Relaxed structures: P21/c MoO2(010) on Pm-3m TiIr3(111)

1 cell of MoO2(010) on 1 of TiIr3(111), with [001] along [10-1]; the film is strained by −1.6% and −3.7% in the plane and +3.2% along its normal. The learned potential PET-MAD placed the film on the substrate, for up to three pairs of terminations. DFT then relaxed up to 6 Å on each side of the interface, with the rest of the substrate held and the rest of the film rigid, and the same atoms of each slab alone.

The interface (18 Ir, 10 Mo, 20 O and 6 Ti atoms), relaxed in r2SCAN+rVV10:
54
Lattice="5.4317 0 0 -2.7159 4.704 0 0 0 38.4" pbc="T T F"
Ir -0.001 1.583 6.782
Ir -1.341 3.908 6.783
Ir 1.342 3.908 6.783
Ti 2.719 1.567 6.88
Ti -0.005 3.139 8.898
Ir 1.356 0.784 8.954
Ir 4.077 0.782 8.954
Ir 2.717 3.139 8.953
Ti 0 0 11.173
Ir 2.716 0 11.173
Ir -1.358 2.352 11.173
Ir 1.358 2.352 11.173
Ir -0.004 1.572 13.402
Ti 2.707 1.574 13.377
Ir -1.359 3.921 13.386
Ir 1.353 3.921 13.404
Ti -0.005 3.133 15.531
Ir 1.333 0.783 15.619
Ir 4.049 0.8 15.615
Ir 2.702 3.155 15.621
Ir 1.328 2.367 17.75
Ti 5.379 0.035 17.817
Ir -0.02 4.65 17.84
Ir -1.339 2.399 17.878
O 0.058 0.007 19.683
O 1.256 2.402 19.795
Mo 1.963 0.588 20.114
Mo 3.154 2.785 20.152
O 3.572 1.143 21.188
O -0.695 3.52 21.186
O 0.929 1.079 21.893
O 2.082 3.525 21.926
Mo 0.368 2.797 22.686
Mo 4.684 0.617 22.763
O 0.282 4.611 23.689
O -1.24 2.28 23.764
O 1.453 2.284 24.242
O -2.458 4.622 24.333
Mo 1.963 0.626 25.193
Mo 3.063 2.806 25.256
O -0.713 3.543 26.221
O 3.502 1.178 26.305
O 0.807 1.177 26.685
O 2.015 3.535 26.8
Mo 4.651 0.645 27.738
Mo 0.35 2.807 27.678
O -1.222 2.269 28.821
O 0.285 4.616 28.761
O 1.436 2.284 29.302
O -2.517 4.647 29.373
Mo 1.926 0.56 30.147
Mo 3.119 2.81 30.216
O -1.107 3.799 31.337
O 2.615 1.602 31.589

The strained slab of P21/c MoO2(010) alone (10 Mo and 20 O atoms), relaxed in r2SCAN+rVV10:
30
Lattice="5.4317 0 0 -2.7159 4.704 0 0 0 25.92" pbc="T T F"
O 2.237 1.905 6.748
O -1.897 4.238 6.768
Mo 1.91 0.503 8.026
Mo 3.175 2.89 8.098
O -0.445 3.37 8.694
O 3.672 1.094 8.751
O 0.899 1.083 9.448
O 2.101 3.511 9.503
Mo 4.673 0.63 10.498
Mo 0.381 2.756 10.454
O 0.273 4.604 11.357
O -1.248 2.271 11.464
O 1.483 2.268 11.925
O -2.439 4.617 12.003
Mo 1.966 0.625 12.926
Mo 3.066 2.806 12.99
O 3.505 1.178 14.039
O -0.71 3.543 13.954
O 0.81 1.177 14.419
O 2.018 3.534 14.533
Mo 0.353 2.806 15.412
Mo 4.654 0.645 15.472
O 0.288 4.615 16.495
O -1.219 2.269 16.554
O 1.439 2.284 17.036
O -2.514 4.647 17.107
Mo 1.929 0.56 17.88
Mo 3.122 2.809 17.95
O -1.103 3.798 19.071
O 2.619 1.602 19.323
